Relaxed surfaces of Cr2Mo3O12 (Pbcn)

Miller indices refer to the conventional cell with roughly a = 12.7 Å, b = 9.2 Å, c = 9.2 Å. A slab's termination, or an adsorbate's site, needn't be the most stable one. Unless it was free, the lattice is the bulk crystal's, which may come from another functional.

A (100) slab with OH added as an adsorbate (8 Cr, 1 H, 12 Mo and 49 O atoms, net moment 1 μB), relaxed in r2SCAN with the first 34 atoms held:
70
Lattice="9.207 0 0 0 9.2866 0 0 0 27.0682" pbc="T T F"
O 2.978 0.183 6.024
O 6.242 4.841 6.023
O 3.351 2.885 6.875
O 5.841 7.54 6.876
O 5.484 0.9 7.219
Mo 3.699 1.146 7.209
O 3.734 5.529 7.227
Mo 5.515 5.796 7.21
Cr 2.392 4.292 7.693
Cr 6.812 8.938 7.696
O 0.83 3.119 7.807
O 8.358 7.746 7.82
O 8.031 1.106 8.108
O 1.188 5.76 8.106
O 3.042 0.713 8.808
O 6.184 5.373 8.806
Mo 8.99 2.304 8.972
Mo 0.218 6.944 8.976
O 2.909 3.991 9.463
O 6.281 8.652 9.465
O 7.952 3.47 9.785
O 1.245 8.123 9.783
O 0.8 1.522 10.185
O 8.427 6.148 10.198
Cr 2.293 0.294 10.532
Cr 6.917 4.939 10.532
O 5.417 3.721 10.87
O 3.78 8.35 10.883
Mo 3.675 3.496 10.989
Mo 5.527 8.146 10.993
O 3.33 1.794 11.296
O 5.892 6.448 11.296
O 3.032 4.503 12.275
O 6.164 9.159 12.278
O 7.627 4.526 12.304
O 1.582 9.15 12.292
O 7.89 1.828 13.304
O 1.275 6.447 13.317
Mo 8.24 3.536 13.624
Mo 0.932 8.156 13.582
O 8.398 8.377 13.667
O 0.789 3.752 13.772
Cr 6.905 0.298 14.032
Cr 2.321 4.935 14.034
O 3.816 6.189 14.32
O 5.346 1.432 14.378
O 3.412 3.491 14.764
O 5.918 8.071 14.779
O 7.435 4.022 15.111
O 1.668 8.687 15.113
Mo 4.407 2.3 15.588
Mo 4.815 6.951 15.56
O 7.654 0.718 15.762
O 1.697 5.344 15.814
O 3.393 1.176 16.495
O 5.683 5.736 16.492
O 5.545 3.071 16.698
O 3.773 7.817 16.696
Cr 2.213 8.964 16.873
Cr 6.94 4.378 17.086
O 8.285 5.623 17.068
Mo 8.305 1.214 17.344
Mo 0.88 5.799 17.317
O 0.86 0.855 17.417
O 8.119 2.989 17.566
O 1.267 7.515 17.674
O 7.477 0.377 18.558
O 1.44 4.835 18.581
O 6.411 4.569 18.74
H 5.734 5.257 18.829

A (100) slab with OH added as an adsorbate (8 Cr, 1 H, 12 Mo and 49 O atoms, net moment 1 μB), relaxed in r2SCAN with the first 34 atoms held:
70
Lattice="9.207 0 0 0 9.2866 0 0 0 27.0682" pbc="T T F"
O 2.978 0.183 6.024
O 6.242 4.841 6.023
O 3.351 2.885 6.875
O 5.841 7.54 6.876
O 5.484 0.9 7.219
Mo 3.699 1.146 7.209
O 3.734 5.529 7.227
Mo 5.515 5.796 7.21
Cr 2.392 4.292 7.693
Cr 6.812 8.938 7.696
O 0.83 3.119 7.807
O 8.358 7.746 7.82
O 8.031 1.106 8.108
O 1.188 5.76 8.106
O 3.042 0.713 8.808
O 6.184 5.373 8.806
Mo 8.99 2.304 8.972
Mo 0.218 6.944 8.976
O 2.909 3.991 9.463
O 6.281 8.652 9.465
O 7.952 3.47 9.785
O 1.245 8.123 9.783
O 0.8 1.522 10.185
O 8.427 6.148 10.198
Cr 2.293 0.294 10.532
Cr 6.917 4.939 10.532
O 5.417 3.721 10.87
O 3.78 8.35 10.883
Mo 3.675 3.496 10.989
Mo 5.527 8.146 10.993
O 3.33 1.794 11.296
O 5.892 6.448 11.296
O 3.032 4.503 12.275
O 6.164 9.159 12.278
O 7.614 4.461 12.276
O 1.558 9.113 12.29
O 1.281 6.447 13.421
O 7.76 1.813 13.482
O 0.823 3.602 13.535
Mo 8.276 3.495 13.578
Mo 0.929 8.164 13.627
O 8.393 8.377 13.733
Cr 2.29 4.844 14.035
Cr 6.797 0.165 14.121
O 5.225 1.212 14.551
O 3.367 3.361 14.627
O 3.755 6.07 14.569
O 5.867 7.846 14.754
O 7.679 4.222 15.095
O 1.68 8.769 15.126
Mo 4.344 2.301 15.638
O 1.456 4.942 15.738
Mo 4.781 6.867 15.763
O 7.483 0.582 15.892
O 5.463 3.253 16.581
O 3.924 8.155 16.626
O 3.247 1.399 16.713
O 6.021 5.851 16.67
Cr 7.327 4.584 16.858
Cr 2.227 9.051 16.892
O 3.477 5.701 17.237
O 8.606 5.558 17.328
O 0.703 0.788 17.439
Mo 8.168 1.186 17.411
Mo 1.449 5.67 17.376
O 7.894 3.002 17.579
H 3.927 4.951 17.641
O 1.498 7.456 17.651
O 7.394 0.411 18.692
O 1.527 4.625 18.7

A (100) slab with OH added as an adsorbate (8 Cr, 1 H, 12 Mo and 49 O atoms, net moment 3 μB), relaxed in r2SCAN with the first 34 atoms held:
70
Lattice="9.207 0 0 0 9.2866 0 0 0 27.0682" pbc="T T F"
O 2.978 0.183 6.024
O 6.242 4.841 6.023
O 3.351 2.885 6.875
O 5.841 7.54 6.876
O 5.484 0.9 7.219
Mo 3.699 1.146 7.209
O 3.734 5.529 7.227
Mo 5.515 5.796 7.21
Cr 2.392 4.292 7.693
Cr 6.812 8.938 7.696
O 0.83 3.119 7.807
O 8.358 7.746 7.82
O 8.031 1.106 8.108
O 1.188 5.76 8.106
O 3.042 0.713 8.808
O 6.184 5.373 8.806
Mo 8.99 2.304 8.972
Mo 0.218 6.944 8.976
O 2.909 3.991 9.463
O 6.281 8.652 9.465
O 7.952 3.47 9.785
O 1.245 8.123 9.783
O 0.8 1.522 10.185
O 8.427 6.148 10.198
Cr 2.293 0.294 10.532
Cr 6.917 4.939 10.532
O 5.417 3.721 10.87
O 3.78 8.35 10.883
Mo 3.675 3.496 10.989
Mo 5.527 8.146 10.993
O 3.33 1.794 11.296
O 5.892 6.448 11.296
O 3.032 4.503 12.275
O 6.164 9.159 12.278
O 7.636 4.539 12.302
O 1.583 9.137 12.301
O 7.9 1.814 13.252
O 1.196 6.429 13.273
Mo 8.276 3.519 13.594
Mo 0.913 8.141 13.578
O 0.835 3.716 13.746
O 8.386 8.408 13.677
Cr 6.887 0.334 14.003
Cr 2.304 4.961 14.015
O 3.719 6.331 14.225
O 5.337 1.48 14.373
O 3.473 3.598 14.83
O 5.906 8.122 14.761
O 7.521 3.954 15.1
O 1.645 8.63 15.133
Mo 4.775 6.984 15.482
Mo 4.421 2.337 15.616
O 7.639 0.821 15.756
O 1.641 5.409 15.774
O 5.619 5.658 16.247
O 3.354 1.2 16.469
O 3.801 7.827 16.708
O 5.592 3.004 16.761
O 8.227 5.838 16.914
Cr 2.249 8.932 16.868
Cr 6.816 4.497 17.146
Mo 0.765 5.861 17.245
Mo 8.295 1.23 17.332
O 0.796 0.798 17.397
O 8.253 3.116 17.682
O 1.323 7.505 17.737
H 9.031 3.556 18.133
O 7.454 0.377 18.512
O 1.035 4.67 18.459
O 6.42 4.761 18.619

A (100) slab (8 Cr, 12 Mo and 48 O atoms), relaxed in HSE06+D4 with the first 34 atoms held:
68
Lattice="9.207 0 0 0 9.2866 0 0 0 27.0682" pbc="T T F"
O 2.978 0.183 6.024
O 6.242 4.841 6.023
O 3.351 2.885 6.875
O 5.841 7.54 6.876
O 5.484 0.9 7.219
Mo 3.699 1.146 7.209
O 3.734 5.529 7.227
Mo 5.515 5.796 7.21
Cr 2.392 4.292 7.693
Cr 6.812 8.938 7.696
O 0.83 3.119 7.807
O 8.358 7.746 7.82
O 8.031 1.106 8.108
O 1.188 5.76 8.106
O 3.042 0.713 8.808
O 6.184 5.373 8.806
Mo 8.99 2.304 8.972
Mo 0.218 6.944 8.976
O 2.909 3.991 9.463
O 6.281 8.652 9.465
O 7.952 3.47 9.785
O 1.245 8.123 9.783
O 0.8 1.522 10.185
O 8.427 6.148 10.198
Cr 2.293 0.294 10.532
Cr 6.917 4.939 10.532
O 5.417 3.721 10.87
O 3.78 8.35 10.883
Mo 3.675 3.496 10.989
Mo 5.527 8.146 10.993
O 3.33 1.794 11.296
O 5.892 6.448 11.296
O 3.032 4.503 12.275
O 6.164 9.159 12.278
O 7.642 4.49 12.282
O 1.551 9.141 12.277
O 7.92 1.814 13.291
O 1.287 6.462 13.285
Mo 8.277 3.503 13.563
Mo 0.922 8.149 13.558
O 0.798 3.723 13.672
O 8.401 8.363 13.674
Cr 6.894 0.289 14.032
Cr 2.306 4.931 14.028
O 5.376 1.496 14.378
O 3.828 6.132 14.377
O 3.34 3.442 14.743
O 5.854 8.087 14.741
O 7.516 4.025 15.06
O 1.686 8.672 15.054
Mo 4.374 2.303 15.563
Mo 4.825 6.945 15.562
O 7.619 0.684 15.763
O 1.576 5.332 15.757
O 3.417 1.138 16.443
O 5.788 5.785 16.443
O 5.42 3.14 16.69
O 3.775 7.778 16.688
Cr 6.989 4.306 16.835
Cr 2.211 8.95 16.83
O 0.862 0.894 17.295
Mo 8.301 1.149 17.324
O 8.341 5.531 17.303
Mo 0.901 5.795 17.321
O 7.952 2.88 17.612
O 1.241 7.528 17.606
O 7.595 0.222 18.527
O 1.618 4.872 18.52

A (100) slab with OH added as an adsorbate (8 Cr, 1 H, 12 Mo and 49 O atoms, net moment 1 μB), relaxed in HSE06+D4 with the first 34 atoms held:
70
Lattice="9.207 0 0 0 9.2866 0 0 0 27.0682" pbc="T T F"
O 2.978 0.183 6.024
O 6.242 4.841 6.023
O 3.351 2.885 6.875
O 5.841 7.54 6.876
O 5.484 0.9 7.219
Mo 3.699 1.146 7.209
O 3.734 5.529 7.227
Mo 5.515 5.796 7.21
Cr 2.392 4.292 7.693
Cr 6.812 8.938 7.696
O 0.83 3.119 7.807
O 8.358 7.746 7.82
O 8.031 1.106 8.108
O 1.188 5.76 8.106
O 3.042 0.713 8.808
O 6.184 5.373 8.806
Mo 8.99 2.304 8.972
Mo 0.218 6.944 8.976
O 2.909 3.991 9.463
O 6.281 8.652 9.465
O 7.952 3.47 9.785
O 1.245 8.123 9.783
O 0.8 1.522 10.185
O 8.427 6.148 10.198
Cr 2.293 0.294 10.532
Cr 6.917 4.939 10.532
O 5.417 3.721 10.87
O 3.78 8.35 10.883
Mo 3.675 3.496 10.989
Mo 5.527 8.146 10.993
O 3.33 1.794 11.296
O 5.892 6.448 11.296
O 3.032 4.503 12.275
O 6.164 9.159 12.278
O 7.64 4.511 12.288
O 1.57 9.135 12.279
O 7.887 1.844 13.32
O 1.284 6.466 13.335
Mo 8.24 3.54 13.604
Mo 0.932 8.162 13.567
O 8.414 8.383 13.657
O 0.771 3.761 13.759
Cr 6.907 0.293 14.026
Cr 2.32 4.928 14.03
O 3.836 6.163 14.323
O 5.333 1.415 14.372
O 3.399 3.455 14.724
O 5.919 8.045 14.739
O 7.427 4.054 15.058
O 1.679 8.716 15.062
Mo 4.825 6.951 15.53
Mo 4.402 2.299 15.553
O 7.642 0.69 15.761
O 1.709 5.312 15.814
O 3.404 1.196 16.478
O 5.698 5.767 16.47
O 5.531 3.104 16.621
O 3.789 7.832 16.634
Cr 2.223 8.977 16.828
Cr 6.947 4.387 17.021
O 8.296 5.622 17.01
Mo 8.318 1.222 17.302
Mo 0.872 5.805 17.276
O 0.858 0.861 17.361
O 8.125 2.989 17.461
O 1.263 7.513 17.585
O 7.507 0.428 18.535
O 1.411 4.877 18.557
O 6.436 4.548 18.664
H 5.765 5.235 18.776
